Relaxed point defects in LiAl5Sb4Te2 (C2)

Each is one defect in a periodic cell, named by the atoms that it adds and removes. Nearby atoms may have rearranged, and its site needn't be the most stable one. Unless it was free, the lattice is the bulk crystal's, which may come from another functional.

One interstitial Sb atom (Al20Li4Sb17Te8, charge -3), loosely relaxed in r2SCAN+rVV10:
49
Lattice="11.0724 3.0703 -0.003 -4.1308 -3.0703 -10.3111 0 12.2812 0" pbc="T T T"
Al -4.115 -2.824 -10.281
Sb 4.683 1.523 -10.029
Te -0.226 7.219 -9.996
Sb 4.425 7.651 -9.891
Li 2.603 -0.066 -9.543
Li 2.248 6.01 -9.42
Te 0.538 1.519 -8.992
Al -1.614 0.046 -8.614
Al -1.886 5.903 -8.488
Sb 7.241 4.537 -8.21
Sb 7.266 10.829 -8.168
Al 5.274 2.841 -7.876
Al 5.216 9.156 -7.85
Te 3.185 4.312 -7.342
Te 3.068 10.74 -7.315
Sb 1.189 7.023 -6.991
Al 0.937 2.979 -6.853
Sb -1.114 -1.495 -6.429
Sb -1.185 4.542 -6.315
Al 7.743 6.039 -6.097
Al 1.144 9.389 -6.02
Al 7.87 12.25 -6.005
Sb 5.731 1.5 -5.669
Sb 5.616 7.62 -5.697
Al 3.594 0.041 -5.269
Al 3.2 6.456 -5.294
Sb 1.393 1.486 -4.678
Al -0.251 6.441 -4.549
Al -0.75 -0.056 -4.216
Sb 8.152 4.578 -3.907
Sb 8.451 10.738 -3.933
Sb 1.762 8.128 -3.73
Al 6.272 9.202 -3.65
Al 6.026 3.059 -3.554
Te 3.853 4.614 -3.172
Te 4.232 10.857 -3.245
Al 1.697 3.107 -2.511
Sb -0.407 4.731 -2.33
Sb -0.222 10.831 -1.988
Al 8.613 6.193 -1.843
Al 8.745 12.275 -1.732
Te 6.59 1.568 -1.473
Te 6.451 7.675 -1.498
Al 2.088 9.469 -1.51
Li 4.409 12.463 -1.095
Li 4.231 6.173 -0.898
Sb 2.272 1.592 -0.432
Sb 1.887 7.264 -0.088
Al 10.695 9.157 -0.01

One interstitial Sb atom (Al20Li4Sb17Te8, charge -2, atomic moments summing to 0.4 μB), relaxed in r2SCAN+rVV10:
49
Lattice="11.0724 3.0703 -0.003 -4.1308 -3.0703 -10.3111 0 12.2812 0" pbc="T T T"
Al -4.098 -2.834 -10.299
Sb 4.693 1.506 -10.006
Te -0.119 7.236 -9.874
Sb 4.479 7.671 -9.898
Li 2.602 -0.066 -9.532
Li 2.333 6.035 -9.432
Te 0.546 1.523 -8.983
Al -1.616 0.06 -8.627
Al -1.893 5.898 -8.524
Sb 7.248 4.572 -8.237
Sb 7.277 10.824 -8.186
Al 5.282 2.865 -7.871
Al 5.228 9.167 -7.844
Te 3.163 4.348 -7.353
Te 3.079 10.751 -7.299
Sb 1.071 7.091 -6.932
Al 0.914 2.98 -6.846
Sb -1.158 -1.456 -6.425
Sb -1.233 4.512 -6.347
Al 7.709 6.02 -6.083
Al 1.107 9.483 -6.042
Al 7.857 12.245 -6.02
Sb 5.713 1.489 -5.657
Sb 5.594 7.621 -5.694
Al 3.231 6.357 -5.352
Al 3.56 0.039 -5.24
Sb 1.38 1.501 -4.673
Al -0.42 6.363 -4.517
Al -0.767 -0.028 -4.217
Sb 8.137 4.582 -3.89
Sb 8.369 10.745 -3.919
Sb 1.669 8.015 -3.834
Al 6.227 9.164 -3.609
Al 6.034 3.038 -3.541
Te 3.865 4.597 -3.177
Te 4.172 10.84 -3.173
Al 1.71 3.104 -2.507
Sb -0.414 4.7 -2.316
Sb -0.167 10.825 -2.031
Al 8.608 6.172 -1.815
Al 8.78 12.285 -1.738
Al 2.211 9.533 -1.601
Te 6.458 7.665 -1.461
Te 6.629 13.846 -1.461
Li 4.461 12.466 -1.021
Li 4.29 6.12 -0.918
Sb 2.29 1.587 -0.433
Sb 1.976 7.299 -0.192
Al 10.752 9.206 -0.053

Te in place of one Li atom (Al20Li3Sb16Te9, charge +1), relaxed in r2SCAN+rVV10:
48
Lattice="11.0724 3.0703 -0.003 -4.1308 -3.0703 -10.3111 0 12.2812 0" pbc="T T T"
Sb 4.705 1.549 -9.914
Sb 4.626 7.648 -9.949
Li 2.533 6.052 -9.57
Li 2.551 -0.061 -9.416
Te 0.504 1.546 -8.933
Al -1.843 6.04 -8.604
Te 0.404 7.441 -8.649
Al -1.676 0.152 -8.495
Sb 7.268 4.754 -8.19
Sb 7.231 10.781 -8.178
Al 5.264 3.052 -7.851
Al 5.186 9.12 -7.85
Te 3.042 4.534 -7.327
Te 3.013 10.626 -7.306
Al 0.885 3.014 -6.815
Al 0.85 9.153 -6.712
Sb -1.235 -1.514 -6.45
Sb -1.185 4.639 -6.436
Al 7.765 6.189 -6.047
Al 7.745 12.248 -6.039
Sb 5.556 1.444 -5.726
Sb 5.578 7.642 -5.662
Al 3.459 6.101 -5.204
Al 3.476 12.146 -5.172
Sb 1.357 1.438 -4.724
Sb 1.366 7.642 -4.615
Al -0.833 -0.021 -4.294
Al -0.802 6.134 -4.282
Sb 8.162 4.668 -3.945
Sb 8.128 10.739 -3.893
Al 6.066 3.072 -3.735
Al 6.03 9.141 -3.535
Te 3.914 4.53 -3.078
Te 3.942 10.712 -3.007
Al 1.744 3.025 -2.631
Al 1.808 9.181 -2.487
Sb -0.303 10.768 -2.172
Sb -0.342 4.628 -2.147
Al 8.6 6.147 -1.752
Al 8.663 12.259 -1.768
Te 6.856 1.924 -1.554
Te 6.43 7.621 -1.446
Li 4.369 6.051 -0.862
Sb 2.255 7.612 -0.432
Sb 2.046 1.697 -0.32
Al 11.04 9.396 -0.058
Te 4.623 12.811 -0.124
Al 10.991 3.121 -0.015

Te in place of one Li atom (Al20Li3Sb16Te9, charge -1), relaxed in r2SCAN+rVV10:
48
Lattice="11.0724 3.0703 -0.003 -4.1308 -3.0703 -10.3111 0 12.2812 0" pbc="T T T"
Al 6.94 6.272 -10.28
Sb 4.649 7.525 -9.858
Sb 4.638 1.529 -9.813
Li 2.426 -0.218 -9.585
Li 2.37 6.121 -9.502
Te 0.323 7.818 -9.059
Te 0.494 1.491 -8.87
Al -1.675 6.177 -8.624
Al -1.704 0.065 -8.52
Sb 7.246 10.78 -8.167
Sb 7.289 4.707 -8.108
Al 5.251 3.039 -7.752
Al 5.192 9.133 -7.845
Te 2.991 4.51 -7.334
Te 2.992 10.633 -7.291
Al 0.791 9.111 -6.858
Al 0.859 2.962 -6.76
Sb -1.186 4.628 -6.476
Sb -1.252 -1.517 -6.405
Al 7.773 6.164 -5.968
Al 7.694 12.276 -6.016
Sb 5.568 7.625 -5.665
Sb 5.533 1.491 -5.547
Al 3.416 6.109 -5.246
Al 3.447 12.155 -5.118
Sb 1.324 7.632 -4.721
Sb 1.298 1.435 -4.627
Al -0.803 6.084 -4.322
Al -0.916 -0.039 -4.209
Sb 8.149 10.675 -3.941
Sb 7.989 4.59 -3.845
Al 6.063 9.084 -3.519
Al 5.83 2.866 -3.262
Te 3.762 4.628 -3.101
Te 4.011 10.665 -2.968
Al 1.933 9.087 -2.55
Al 1.619 3.089 -2.539
Sb -0.114 10.69 -2.179
Sb -0.446 4.678 -2.118
Al 8.969 11.972 -1.767
Al 8.562 6.11 -1.694
Te 7.671 1.878 -1.584
Te 6.398 7.615 -1.386
Te 4.786 1.519 -1.103
Li 4.331 6.005 -0.817
Sb 1.996 1.655 -0.362
Sb 2.251 7.617 -0.386
Al 10.953 3.117 -0.015

Te in place of one Li atom (Al20Li3Sb16Te9, charge -3), relaxed in r2SCAN+rVV10:
48
Lattice="11.0724 3.0703 -0.003 -4.1308 -3.0703 -10.3111 0 12.2812 0" pbc="T T T"
Sb 4.81 1.506 -9.913
Sb 4.799 7.581 -9.81
Li 2.566 0.117 -9.707
Li 2.623 5.927 -9.602
Te 0.447 1.551 -8.899
Al -1.697 -0.026 -8.674
Al -1.647 6.26 -8.516
Sb 7.33 4.742 -8.232
Te 0.641 7.406 -8.168
Sb 7.299 10.866 -8.179
Al 5.293 3.074 -7.878
Al 5.283 9.157 -7.77
Te 3.012 10.701 -7.618
Te 3.046 4.504 -7.259
Al 0.769 3.086 -6.8
Al 0.936 9.31 -6.55
Sb -1.217 -1.46 -6.439
Sb -1.307 4.667 -6.415
Al 7.681 6.183 -6.019
Al 7.772 12.28 -5.992
Sb 5.605 1.557 -5.707
Al 3.323 0.09 -5.547
Sb 5.573 7.76 -5.471
Al 3.433 6.2 -5.182
Sb 1.287 1.583 -4.709
Sb 1.348 7.713 -4.489
Al -0.788 6.155 -4.275
Al -0.776 -0.063 -4.246
Sb 8.262 4.649 -3.965
Sb 8.135 10.735 -3.867
Al 6.12 3.156 -3.611
Te 3.523 10.808 -3.558
Al 5.973 9.29 -3.171
Te 3.897 4.593 -3.093
Al 1.81 2.974 -2.451
Al 1.602 9.357 -2.422
Sb -0.211 4.711 -2.106
Sb -0.647 10.734 -2.042
Al 8.837 6.053 -1.767
Al 8.094 12.136 -1.571
Te 6.2 1.72 -1.525
Te 6.656 7.32 -1.439
Te 5.548 10.625 -0.988
Li 4.404 6.077 -0.853
Sb 2.47 1.353 -0.43
Sb 2.455 7.874 -0.408
Al 0.095 0.162 -0.057
Al 0.202 6.458 -0.027

Te in place of one Li atom (Al20Li3Sb16Te9, charge -2, atomic moments summing to 0.2 μB), loosely relaxed in r2SCAN+rVV10:
48
Lattice="11.0724 3.0703 -0.003 -4.1308 -3.0703 -10.3111 0 12.2812 0" pbc="T T T"
Al 6.828 0.129 -10.292
Al 6.888 6.325 -10.298
Sb 4.596 1.536 -9.825
Sb 4.602 7.545 -9.807
Li 2.472 -0.234 -9.658
Li 2.348 6.118 -9.504
Te 0.313 7.824 -9.059
Te 0.493 1.47 -8.872
Al -1.687 6.182 -8.617
Al -1.714 0.071 -8.51
Sb 7.233 10.792 -8.165
Sb 7.263 4.704 -8.132
Al 5.223 3.037 -7.754
Al 5.176 9.144 -7.816
Te 2.968 4.515 -7.335
Te 2.983 10.667 -7.292
Al 0.789 9.123 -6.857
Al 0.853 2.945 -6.767
Sb -1.206 4.604 -6.484
Sb -1.269 -1.519 -6.388
Al 7.739 6.149 -5.984
Al 7.678 12.26 -6.002
Sb 5.547 7.624 -5.654
Sb 5.53 1.499 -5.551
Al 3.39 6.116 -5.252
Al 3.444 12.173 -5.106
Sb 1.288 7.638 -4.713
Sb 1.302 1.455 -4.607
Al -0.837 6.085 -4.332
Al -0.904 -0.017 -4.206
Sb 8.117 10.659 -3.938
Sb 8.001 4.603 -3.843
Al 6.048 9.09 -3.523
Al 5.903 2.869 -3.261
Te 3.77 4.617 -3.118
Te 3.993 10.66 -2.97
Al 1.626 3.09 -2.494
Al 1.876 9.1 -2.539
Sb -0.445 4.699 -2.118
Sb -0.08 10.808 -2.139
Al 9.25 11.804 -1.795
Al 8.569 6.123 -1.697
Te 7.753 13.97 -1.641
Te 6.384 7.611 -1.387
Te 4.89 1.52 -1.149
Li 4.302 5.998 -0.824
Sb 2.222 7.63 -0.384
Sb 2.046 1.641 -0.333

Sb in place of one Li atom (Al20Li3Sb17Te8, charge -2), loosely relaxed in r2SCAN+rVV10:
48
Lattice="11.0724 3.0703 -0.003 -4.1308 -3.0703 -10.3111 0 12.2812 0" pbc="T T T"
Al -3.955 -2.857 -10.247
Al 6.89 6.309 -10.238
Sb 4.67 7.707 -9.859
Li 2.54 0.145 -9.821
Sb 4.83 1.5 -9.842
Li 2.54 6.118 -9.512
Te 0.518 1.56 -8.783
Te 0.458 7.65 -8.786
Al -1.645 0.011 -8.557
Al -1.684 6.14 -8.529
Sb 7.347 4.719 -8.138
Sb 7.304 10.814 -8.122
Al 5.302 3.122 -7.841
Al 5.214 9.188 -7.743
Te 2.944 10.734 -7.747
Te 3.079 4.608 -7.245
Al 0.843 3.161 -6.741
Al 0.957 9.164 -6.7
Sb -1.166 10.759 -6.373
Sb -1.261 4.69 -6.346
Al 7.747 6.133 -5.942
Al 7.785 12.233 -5.937
Al 3.371 0.32 -5.738
Sb 5.681 1.611 -5.715
Sb 5.651 7.719 -5.462
Al 3.5 6.16 -5.09
Sb 1.343 1.652 -4.654
Sb 1.368 7.667 -4.49
Te 3.616 10.477 -4.441
Al -0.704 -0.025 -4.234
Al -0.8 6.144 -4.178
Sb 8.227 4.587 -3.834
Sb 8.131 10.759 -3.727
Al 6.122 3.004 -3.5
Al 5.957 9.24 -3.123
Te 3.964 4.545 -2.987
Al 1.816 3.01 -2.361
Al 1.977 9.242 -2.239
Sb -0.209 10.836 -2.051
Sb -0.285 4.644 -2.045
Al 8.735 6.076 -1.665
Sb 4.17 10.753 -1.741
Al 8.686 12.402 -1.662
Te 6.416 13.749 -1.458
Te 6.585 7.467 -1.262
Li 4.376 6.063 -0.736
Sb 2.519 1.446 -0.338
Sb 2.212 7.55 -0.259

Sb in place of one Li atom (Al20Li3Sb17Te8, charge +1, atomic moments summing to 0.4 μB), relaxed in r2SCAN+rVV10:
48
Lattice="11.0724 3.0703 -0.003 -4.1308 -3.0703 -10.3111 0 12.2812 0" pbc="T T T"
Sb 4.692 1.558 -9.918
Sb 4.628 7.664 -9.943
Li 2.568 6.033 -9.545
Li 2.583 -0.031 -9.443
Te 0.508 1.532 -8.943
Al -1.836 6.044 -8.561
Te 0.443 7.365 -8.571
Al -1.668 0.12 -8.54
Sb 7.276 4.731 -8.199
Sb 7.237 10.804 -8.189
Al 5.191 9.145 -7.853
Al 5.258 3.046 -7.85
Te 3.051 4.528 -7.308
Te 2.993 10.635 -7.326
Al 0.875 3.017 -6.827
Al 0.847 9.146 -6.698
Sb -1.237 -1.514 -6.464
Sb -1.209 4.615 -6.413
Al 7.749 6.167 -6.045
Al 7.741 12.254 -6.041
Sb 5.559 1.456 -5.716
Sb 5.578 7.659 -5.665
Al 3.46 6.114 -5.194
Al 3.451 12.189 -5.201
Sb 1.336 1.464 -4.722
Sb 1.367 7.65 -4.593
Al -0.841 -0.015 -4.309
Al -0.803 6.135 -4.279
Sb 8.154 4.672 -3.933
Sb 8.144 10.766 -3.885
Al 6.059 3.09 -3.721
Al 6.069 9.145 -3.528
Te 3.9 4.541 -3.072
Te 3.928 10.705 -3.042
Al 1.722 3.041 -2.616
Al 1.774 9.184 -2.449
Sb -0.303 10.809 -2.165
Sb -0.35 4.652 -2.136
Al 8.684 12.287 -1.757
Al 8.601 6.16 -1.747
Te 6.81 1.891 -1.553
Te 6.424 7.628 -1.436
Li 4.36 6.056 -0.86
Sb 2.103 1.653 -0.373
Sb 2.258 7.626 -0.402
Sb 4.633 12.59 -0.281
Al 11.002 3.177 -0.014
Al 11.042 9.405 -0.041

Sb in place of one Li atom (Al20Li3Sb17Te8, charge -1, atomic moments summing to 0.4 μB), relaxed in r2SCAN+rVV10:
48
Lattice="11.0724 3.0703 -0.003 -4.1308 -3.0703 -10.3111 0 12.2812 0" pbc="T T T"
Al -4.101 3.305 -10.3
Al -3.983 -2.82 -10.233
Sb 4.764 1.477 -9.874
Sb 4.724 7.715 -9.853
Li 2.503 0.015 -9.812
Li 2.628 6.084 -9.479
Te 0.535 1.553 -8.822
Te 0.55 7.596 -8.703
Al -1.636 0.038 -8.573
Al -1.663 6.164 -8.539
Sb 7.33 4.721 -8.203
Sb 7.324 10.829 -8.138
Al 5.275 3.098 -7.874
Al 5.256 9.186 -7.723
Te 2.996 10.747 -7.633
Te 3.095 4.605 -7.231
Al 0.868 3.139 -6.77
Al 0.953 9.208 -6.684
Sb -1.177 -1.5 -6.395
Sb -1.275 4.625 -6.403
Al 7.706 6.108 -5.977
Al 7.795 12.242 -5.95
Sb 5.666 1.582 -5.721
Al 3.365 0.26 -5.596
Sb 5.667 7.745 -5.43
Al 3.511 6.182 -5.09
Sb 1.323 1.65 -4.653
Sb 1.311 7.624 -4.542
Al -0.751 0.008 -4.264
Al -0.831 6.085 -4.243
Te 3.575 10.385 -4.22
Sb 8.188 4.598 -3.834
Sb 8.17 10.771 -3.749
Al 6.096 2.984 -3.508
Al 6.02 9.3 -3.076
Te 3.958 4.544 -2.997
Al 1.811 3.02 -2.377
Al 1.816 9.314 -2.385
Sb -0.275 4.665 -2.069
Sb -0.29 10.913 -2.053
Al 8.737 6.098 -1.677
Al 8.676 12.382 -1.66
Sb 4.279 10.812 -1.484
Te 6.32 13.62 -1.5
Te 6.582 7.482 -1.256
Li 4.4 6.049 -0.768
Sb 2.322 7.681 -0.372
Sb 2.493 1.462 -0.343

Li in place of one Te atom (Al20Li5Sb16Te7, charge +1), relaxed in r2SCAN+rVV10:
48
Lattice="11.0724 3.0703 -0.003 -4.1308 -3.0703 -10.3111 0 12.2812 0" pbc="T T T"
Al 6.852 6.406 -10.279
Al -4.078 -2.648 -10.248
Sb 4.576 1.61 -9.87
Sb 4.584 7.77 -9.881
Li 4.616 11.072 -9.927
Li 2.512 6.119 -9.396
Li 2.033 0.284 -9.316
Te 0.405 7.715 -8.907
Al -1.753 6.218 -8.583
Al -1.434 0.461 -8.451
Sb 7.242 4.757 -8.167
Sb 7.219 10.91 -8.186
Al 5.16 3.098 -7.769
Al 5.175 9.207 -7.746
Te 2.815 4.38 -7.321
Te 2.93 10.77 -7.296
Al 0.452 2.598 -7.109
Al 0.763 9.198 -6.79
Sb -1.271 4.616 -6.483
Sb -1.254 -1.38 -6.444
Al 7.644 6.214 -6.005
Al 7.696 12.382 -6.046
Sb 5.517 1.549 -5.601
Sb 5.442 7.649 -5.606
Al 3.295 6.056 -5.256
Al 3.362 0.033 -5.128
Sb 1.224 1.569 -4.702
Sb 1.253 7.686 -4.66
Al -0.871 6.116 -4.309
Al -0.875 0.021 -4.215
Sb 8.081 4.694 -3.852
Sb 8.082 10.791 -3.94
Al 6.018 3.072 -3.487
Al 5.957 9.201 -3.499
Te 3.831 4.594 -3.064
Te 3.804 10.739 -3.005
Al 1.636 3.12 -2.503
Al 1.65 9.182 -2.447
Sb -0.433 4.751 -2.091
Sb -0.382 10.904 -2.026
Al 8.559 12.306 -1.781
Al 8.535 6.236 -1.713
Te 6.396 7.755 -1.36
Te 6.41 1.599 -1.33
Li 4.322 6.141 -0.884
Li 4.268 12.305 -0.8
Sb 2.205 7.68 -0.352
Sb 2.338 1.829 -0.295

Li in place of one Te atom (Al20Li5Sb16Te7, charge -1), relaxed in r2SCAN+rVV10:
48
Lattice="11.0724 3.0703 -0.003 -4.1308 -3.0703 -10.3111 0 12.2812 0" pbc="T T T"
Sb 4.662 1.523 -10
Sb 4.797 7.652 -10.043
Li 2.544 -0.097 -9.631
Li 0.528 4.358 -9.508
Li 2.769 6.082 -9.544
Te 0.476 1.563 -9.07
Te 0.48 7.48 -8.965
Al -1.696 0.024 -8.68
Al -1.788 6.11 -8.661
Sb 7.261 4.66 -8.243
Sb 7.253 10.871 -8.248
Al 5.182 3.001 -7.888
Al 5.269 9.125 -7.915
Te 2.997 10.585 -7.449
Te 3.024 4.525 -7.274
Al 0.837 9.07 -6.856
Al 0.907 2.928 -6.828
Sb -1.214 -1.503 -6.511
Sb -1.227 4.55 -6.501
Al 7.686 6.088 -6.03
Al 7.709 12.311 -6.04
Sb 5.483 1.518 -5.652
Sb 5.524 7.616 -5.739
Al 3.402 12.154 -5.324
Al 3.625 5.832 -4.767
Sb 1.422 7.57 -4.777
Sb 1.325 1.451 -4.672
Al -0.985 0.015 -4.301
Al -0.735 6.074 -4.338
Sb 7.809 4.507 -3.869
Sb 8.187 10.717 -3.939
Al 6.067 9.119 -3.634
Al 5.219 3.032 -3.361
Te 3.883 10.65 -3.138
Al 2.423 2.958 -2.653
Al 1.674 9.155 -2.645
Sb -0.055 4.486 -2.292
Sb -0.365 10.821 -2.187
Al 8.72 6.091 -1.876
Li 4.202 5.809 -1.836
Al 8.593 12.312 -1.811
Te 6.443 7.559 -1.509
Te 6.39 13.709 -1.484
Li 4.368 12.098 -0.842
Sb 2.264 7.627 -0.555
Sb 2.303 1.474 -0.434
Al 0.042 6.187 -0.16
Al -0.002 0.217 -0.088

Li in place of one Te atom (Al20Li5Sb16Te7, charge -3), relaxed in r2SCAN+rVV10:
48
Lattice="11.0724 3.0703 -0.003 -4.1308 -3.0703 -10.3111 0 12.2812 0" pbc="T T T"
Sb 4.675 1.471 -10.025
Sb 4.77 7.727 -9.98
Li 2.729 6.079 -9.695
Li 2.57 -0.153 -9.626
Li 0.529 4.293 -9.476
Te 0.468 1.492 -9.043
Te 0.487 7.559 -9.006
Al -1.727 -0.027 -8.703
Al -1.76 6.133 -8.707
Sb 7.254 4.658 -8.248
Sb 7.276 10.865 -8.25
Al 5.172 2.973 -7.92
Al 5.295 9.112 -7.783
Te 2.99 4.491 -7.414
Te 3.035 10.63 -7.356
Al 0.919 2.914 -6.842
Al 0.876 9.043 -6.791
Sb -1.153 -1.489 -6.498
Sb -1.201 4.583 -6.543
Al 7.706 6.133 -6.056
Al 7.74 12.337 -6.055
Sb 5.42 7.457 -5.683
Sb 5.589 1.608 -5.627
Al 3.494 -0.009 -5.26
Sb 1.518 7.448 -4.787
Sb 1.454 1.61 -4.602
Al 3.614 5.181 -4.528
Al -0.764 6.139 -4.367
Al -0.761 0.074 -4.33
Sb 8.072 4.537 -3.948
Sb 8.143 10.729 -3.944
Al 6.041 9.068 -3.692
Al 5.536 3.407 -3.443
Te 3.904 10.655 -3.125
Al 1.699 9.096 -2.697
Al 2.23 3.526 -2.621
Sb -0.347 4.599 -2.241
Sb -0.315 10.794 -2.223
Al 8.61 6.112 -1.849
Al 8.604 12.328 -1.805
Te 6.45 1.499 -1.579
Li 4.166 5.424 -1.625
Te 6.275 7.467 -1.553
Li 4.364 12.251 -0.88
Sb 2.244 1.612 -0.582
Sb 2.256 7.592 -0.562
Al 0.05 0.212 -0.116
Al -0.023 6.232 -0.124

Li in place of one Te atom (Al20Li5Sb16Te7, charge -2, atomic moments summing to 0.3 μB), loosely relaxed in r2SCAN+rVV10:
48
Lattice="11.0724 3.0703 -0.003 -4.1308 -3.0703 -10.3111 0 12.2812 0" pbc="T T T"
Sb 4.682 1.48 -10.026
Sb 4.703 7.766 -9.992
Li 2.587 -0.156 -9.612
Li 0.457 4.342 -9.453
Li 2.794 6.001 -9.529
Te 0.496 1.519 -9.027
Te 0.53 7.545 -9.039
Al -1.716 0.014 -8.706
Al -1.743 6.154 -8.738
Sb 7.254 4.687 -8.262
Sb 7.279 10.853 -8.309
Al 5.204 2.973 -7.926
Al 5.289 9.103 -7.776
Te 3.038 10.625 -7.345
Te 3.073 4.46 -7.154
Al 0.908 2.934 -6.815
Al 0.908 8.992 -6.798
Sb -1.192 4.629 -6.557
Sb -1.147 10.737 -6.555
Al 7.715 6.193 -6.098
Al 7.777 12.265 -6.105
Sb 5.635 1.513 -5.723
Sb 5.414 7.45 -5.65
Al 3.499 12.254 -5.249
Sb 1.553 7.414 -4.766
Sb 1.399 1.536 -4.638
Al -0.77 -0.015 -4.378
Al -0.777 6.192 -4.382
Al 3.667 4.996 -4.314
Sb 8.172 4.597 -4.012
Sb 8.121 10.747 -3.932
Al 5.783 3.356 -3.702
Al 6.035 9.064 -3.659
Te 3.897 10.66 -3.107
Al 1.952 3.478 -2.692
Al 1.687 9.097 -2.705
Sb -0.449 4.666 -2.234
Sb -0.326 10.8 -2.221
Al 8.572 6.109 -1.837
Al 8.557 12.389 -1.821
Te 6.391 1.62 -1.642
Li 4.125 5.431 -1.454
Te 6.259 7.455 -1.504
Li 4.374 12.281 -0.901
Sb 2.277 1.689 -0.625
Sb 2.228 7.595 -0.572
Al 0.066 0.255 -0.154
Al 11.005 9.361 -0.119

Li in place of one Sb atom (Al20Li5Sb15Te8, charge +2), relaxed in r2SCAN+rVV10:
48
Lattice="11.0724 3.0703 -0.003 -4.1308 -3.0703 -10.3111 0 12.2812 0" pbc="T T T"
Al 6.463 -0.072 -10.277
Sb 4.606 1.683 -9.932
Sb 4.543 7.773 -9.904
Li 2.552 -0.022 -9.486
Li 2.431 6.125 -9.267
Te 0.307 7.889 -9.093
Al -1.748 0.134 -8.985
Te 0.486 1.569 -8.841
Al -1.721 6.19 -8.668
Sb 7.229 4.722 -8.266
Sb 7.233 10.818 -8.153
Al 5.203 3.074 -7.773
Al 5.106 9.223 -7.788
Te 2.986 4.525 -7.196
Te 2.967 10.768 -7.246
Al 0.782 9.242 -6.861
Sb -1.298 -1.366 -6.671
Al 0.824 3.019 -6.626
Sb -1.24 4.701 -6.461
Al 7.747 6.154 -6.081
Al 7.731 12.369 -6.045
Sb 5.53 7.609 -5.687
Sb 5.537 1.532 -5.62
Al 3.381 0.045 -5.105
Al 3.395 6.102 -5.079
Sb 1.277 7.703 -4.732
Al -0.874 0.115 -4.42
Sb 1.338 1.615 -4.374
Al -0.83 6.145 -4.266
Sb 8.074 4.703 -3.877
Sb 8.118 10.83 -3.888
Al 6.025 9.17 -3.616
Al 5.994 3.077 -3.515
Te 3.845 10.722 -2.998
Te 3.874 4.6 -2.903
Al 1.664 9.163 -2.513
Sb -0.386 10.881 -2.266
Sb -0.341 4.711 -2.073
Al 1.801 3.053 -1.909
Al 8.568 6.296 -1.771
Al 8.575 12.409 -1.729
Te 6.312 1.545 -1.391
Te 6.421 7.838 -1.388
Li 6.151 10.9 -1.134
Li 3.65 12.828 -0.812
Li 4.398 6.191 -0.741
Sb 2.165 7.66 -0.427
Al 10.924 9.486 -0.013

Li in place of one Sb atom (Al20Li5Sb15Te8, charge +4), relaxed in r2SCAN+rVV10:
48
Lattice="11.0724 3.0703 -0.003 -4.1308 -3.0703 -10.3111 0 12.2812 0" pbc="T T T"
Al 6.352 -0.097 -10.169
Sb 4.515 1.685 -9.911
Sb 4.595 7.718 -9.911
Li 2.517 -0.08 -9.472
Li 2.488 6.091 -9.306
Te 0.388 7.849 -9.044
Te 0.479 1.559 -8.895
Al -1.69 6.217 -8.66
Sb 7.145 4.757 -8.246
Sb 7.26 10.809 -8.123
Al -1.665 0.44 -8.037
Al 5.152 3.061 -7.773
Al 5.15 9.199 -7.818
Te 3.011 10.737 -7.275
Te 2.992 4.572 -7.199
Al 0.819 3.091 -6.781
Al 0.886 9.195 -6.836
Sb -1.269 4.706 -6.472
Sb -1.243 -1.533 -6.384
Al 7.699 6.194 -6.055
Al 7.667 12.32 -5.998
Sb 5.528 7.67 -5.676
Sb 5.539 1.546 -5.638
Al 3.467 12.264 -5.153
Al 3.411 6.183 -5.122
Sb 1.285 1.462 -4.696
Sb 1.265 7.695 -4.685
Al -0.941 0.068 -4.25
Al -0.905 6.2 -4.309
Sb 8.04 4.705 -3.878
Sb 8.066 10.839 -3.842
Al 6.005 9.155 -3.575
Al 6.015 3.022 -3.519
Al 1.557 3.45 -3.039
Te 3.896 4.618 -2.968
Te 3.837 10.728 -3.002
Al 1.671 9.178 -2.494
Sb -0.46 4.779 -2.084
Sb -0.351 10.893 -2.139
Al 8.511 6.258 -1.766
Al 8.613 12.396 -1.704
Te 6.327 1.521 -1.384
Te 6.379 7.793 -1.369
Li 6.233 10.847 -1.163
Li 4.35 6.162 -0.77
Li 3.905 12.563 -0.831
Sb 2.245 7.703 -0.422
Al 11.037 9.54 -0.026

Li in place of one Sb atom (Al20Li5Sb15Te8, charge -2), loosely relaxed in r2SCAN+rVV10:
48
Lattice="11.0724 3.0703 -0.003 -4.1308 -3.0703 -10.3111 0 12.2812 0" pbc="T T T"
Al 6.966 0.276 -10.231
Al 6.888 6.415 -10.246
Sb 4.647 7.81 -9.842
Li 2.629 -0.161 -9.721
Sb 4.738 1.669 -9.705
Li 2.583 6.139 -9.477
Te 0.567 1.533 -8.894
Te 0.527 7.764 -8.834
Al -1.657 0.101 -8.545
Al -1.63 6.236 -8.524
Sb 7.313 4.79 -8.129
Sb 7.351 10.929 -8.049
Al 5.253 9.259 -7.727
Al 5.337 3.137 -7.372
Li 5.238 0.355 -7.25
Te 3.042 4.636 -7.262
Te 3.09 10.81 -7.13
Al 0.938 3.029 -6.757
Al 0.908 9.234 -6.689
Sb -1.166 -1.444 -6.37
Sb -1.136 4.679 -6.401
Al 7.838 6.174 -5.92
Al 7.711 12.479 -5.8
Sb 5.614 7.671 -5.587
Al 3.466 6.118 -5.054
Al 5.838 1.85 -5.017
Al 3.68 0.263 -4.852
Sb 1.322 1.558 -4.573
Sb 1.367 7.707 -4.564
Al -0.874 0.105 -4.215
Al -0.767 6.137 -4.215
Sb 7.93 4.498 -3.878
Sb 8.205 10.754 -3.819
Al 6.082 9.173 -3.444
Te 3.961 4.385 -3.167
Te 3.909 10.683 -2.882
Al 1.717 3.159 -2.447
Al 1.689 9.248 -2.385
Te 6.412 1.582 -1.952
Sb -0.413 4.7 -2.026
Sb -0.379 10.901 -2.044
Al 8.556 6.088 -1.735
Al 8.548 12.384 -1.709
Te 6.411 7.636 -1.343
Li 4.285 5.989 -0.932
Li 4.497 12.362 -0.783
Sb 2.29 1.605 -0.365
Sb 2.246 7.71 -0.324
